Relaxed surfaces of PaDyNi2B8 (I4/mmm)

Miller indices refer to the conventional cell with roughly a = 7.5 Å, c = 8.5 Å. A slab's termination, or an adsorbate's site, needn't be the most stable one. Unless it was free, the lattice is the bulk crystal's, which may come from another functional.

A (111) slab (80 B, 10 Dy, 20 Ni and 10 Pa atoms), relaxed in r2SCAN:
120
Lattice="10.6345 0 0 5.3173 10.0219 0 0 0 25.7613" pbc="T T F"
B 4.5 8.351 7.918
B 6.134 8.351 7.918
B 2.749 4.618 8.048
B 7.885 4.618 8.048
B 5.317 9.738 7.972
B 2.117 3.158 8.066
B 8.518 3.158 8.066
Dy 10.635 4.969 8.232
B 10.635 9.539 8.206
Ni 4.081 3.058 8.351
Ni 6.553 3.058 8.351
Pa 2.609 0.415 8.481
Pa 8.026 0.415 8.481
B 5.317 1.177 8.588
Dy 5.317 5.791 8.602
Ni 9.455 7.999 8.56
Ni 11.814 7.999 8.56
B 8.171 6.108 8.715
B 13.098 6.108 8.715
B 7.439 7.676 8.66
B 13.83 7.676 8.66
B 10.635 1.031 8.935
B 9.747 2.475 8.937
B 11.522 2.475 8.937
B 4.451 1.859 9.979
B 6.183 1.859 9.979
B 5.317 3.395 10.068
B 7.381 6.732 10.178
B 13.889 6.732 10.178
B 8.138 8.297 10.171
B 13.131 8.297 10.171
B 10.635 3.186 10.317
Ni 9.413 6.535 10.502
Ni 11.856 6.535 10.502
Dy 5.317 8.631 10.53
Ni 1.207 1.452 10.733
Ni 9.428 1.452 10.733
Pa 2.668 4.008 10.686
Pa 7.967 4.008 10.686
B 10.635 4.771 10.896
Dy 10.635 9.346 10.878
B 3.253 1.236 10.987
B 7.381 1.236 10.987
B 7.8 9.695 11.051
B 13.469 9.695 11.051
B 5.317 4.597 11.232
B 4.44 6.116 11.208
B 6.195 6.116 11.208
B 9.755 5.473 12.251
B 11.514 5.473 12.251
B 10.635 6.991 12.282
B 2.485 1.882 12.439
B 8.15 1.882 12.439
B 3.252 0.311 12.492
B 7.383 0.311 12.492
B 5.317 6.802 12.574
Dy 5.317 2.237 12.654
Ni 1.214 0.123 12.789
Ni 9.42 0.123 12.789
Pa 7.987 7.59 12.881
Pa 13.282 7.59 12.881
Ni 4.103 5.036 12.972
Ni 6.532 5.036 12.972
Dy 10.635 2.921 13.107
B 5.317 8.378 13.188
B 2.832 3.276 13.322
B 7.802 3.276 13.322
B 8.569 4.848 13.269
B 12.7 4.848 13.269
B 10.635 8.19 13.479
B 9.755 9.708 13.51
B 11.514 9.708 13.51
B 10.635 0.561 14.53
B 6.195 9.064 14.553
B 15.074 9.064 14.553
B 7.8 5.486 14.71
B 13.469 5.486 14.71
B 8.571 3.922 14.774
B 12.698 3.922 14.774
B 5.317 0.387 14.866
Dy 10.635 5.835 14.883
Ni 4.111 3.706 15.029
Ni 6.524 3.706 15.029
Pa 2.649 1.151 15.075
Pa 7.985 1.151 15.075
Dy 5.317 6.55 15.231
Ni 9.413 8.645 15.259
Ni 11.856 8.645 15.259
B 5.317 1.973 15.444
B 8.138 6.884 15.59
B 13.131 6.884 15.59
B 7.381 8.449 15.584
B 13.889 8.449 15.584
B 10.635 1.764 15.693
B 9.769 3.3 15.783
B 11.5 3.3 15.783
B 4.43 2.683 16.824
B 6.205 2.683 16.824
B 5.317 4.128 16.826
B 8.171 9.072 17.046
B 13.098 9.072 17.046
B 7.439 7.504 17.101
B 13.83 7.504 17.101
B 10.635 3.981 17.174
Ni 9.455 7.181 17.201
Ni 11.814 7.181 17.201
Dy 5.317 9.389 17.159
Pa 2.709 4.744 17.281
Pa 7.926 4.744 17.281
Ni 1.236 2.101 17.41
Ni 9.399 2.101 17.41
Dy 5.317 0.19 17.529
B 10.635 5.641 17.555
B 2.568 0.541 17.713
B 8.066 0.541 17.713
B 3.2 2 17.695
B 7.434 2 17.695
B 5.317 5.442 17.79
B 4.5 6.829 17.843
B 6.134 6.829 17.843

A (211) slab (64 B, 8 Dy, 16 Ni and 8 Pa atoms), relaxed in r2SCAN with the first 36 atoms held:
96
Lattice="6.8055 0 0 1.1474 11.2869 0 0 0 27.73" pbc="T T F"
B 1.402 0.048 11.558
B 1.613 1.782 11.627
B 6.119 3.961 11.808
B 3.337 6.481 11.809
B 1.038 8.66 11.99
B 1.249 10.394 12.06
B 0.686 2.994 12.325
B 0.812 4.737 12.266
Ni 3.209 0.814 12.52
Pa 3.403 3.757 12.59
Dy 3.722 9.12 12.741
B 6.43 8.6 13.018
B 5.993 2.943 13.224
B 4.264 6.387 13.204
Ni 6.248 10.768 13.232
B 4.967 1.645 13.52
Ni 5.86 5.106 13.512
B 1.038 9.488 13.54
B 5.677 7.274 13.726
Dy 1.58 6.755 14.004
Pa 0.752 0.83 14.154
Ni 0.946 3.773 14.224
B 3.468 1.594 14.419
B 4.49 11.138 14.478
B 4.053 5.48 14.684
B 4.264 7.214 14.754
B 4.841 0.626 14.936
B 1.965 9.394 14.935
B 2.541 2.806 15.117
B 2.753 4.54 15.187
B 3.463 10.169 15.393
B 3.337 8.426 15.452
Ni 5.86 6.247 15.647
Pa 6.054 9.19 15.717
Dy 5.225 3.265 15.867
B 1.128 2.746 16.145
Dy 4.383 7.193 7.968
Pa 3.515 1.215 8.13
Ni 3.536 4.157 8.134
B 6.085 1.946 8.308
B 5.978 0.34 8.369
B 6.67 6.029 8.542
B 6.925 7.602 8.582
B 0.618 1.06 8.727
B 4.535 9.848 8.658
B 5.184 3.231 8.795
B 5.447 4.968 8.87
B 6.067 10.554 9.005
B 6.012 8.87 9.152
Ni 1.713 6.635 9.312
Pa 1.859 9.632 9.498
Dy 1.026 3.688 9.597
B 3.794 3.154 9.907
B 1.628 0.955 10.052
Ni 3.631 5.358 10.124
B 4.484 8.806 10.072
B 5.211 4.06 10.384
B 3.445 7.494 10.356
Ni 4.331 10.93 10.409
B 3.026 1.835 10.601
Dy 5.747 1.338 10.962
Pa 6.053 6.664 11.098
Ni 6.224 9.618 11.086
B 1.838 5.702 11.348
B 1.957 7.435 11.274
Ni 0.96 4.95 16.334
B 5.743 0.549 16.358
B 1.85 8.383 16.392
Ni 1.682 10.538 16.646
B 2.518 3.643 16.652
B 0.82 7.069 16.671
B 0.331 1.456 16.861
Dy 3.1 0.873 17.146
Pa 3.457 6.245 17.261
Ni 3.631 9.199 17.384
B 6.118 7.009 17.546
B 5.982 5.281 17.594
B 6.754 10.908 17.826
B 5.764 1.374 17.957
B 3.456 3.539 18.035
B 0.647 6.002 18.099
B 5.184 8.191 18.287
B 4.972 4.255 18.388
B 5.467 9.967 18.361
Ni 0.602 0.472 18.731
B 4.787 2.606 18.657
Pa 0.732 3.38 18.74
Dy 1.116 8.621 18.933
B 3.159 2.517 19.376
B 1.646 5.902 19.419
Ni 3.673 10.629 19.426
B 3.867 7.945 19.461
B 2.143 1.238 19.581
B 4.867 9.169 19.642
Ni 3.161 4.659 19.669
B 2.91 6.721 19.827
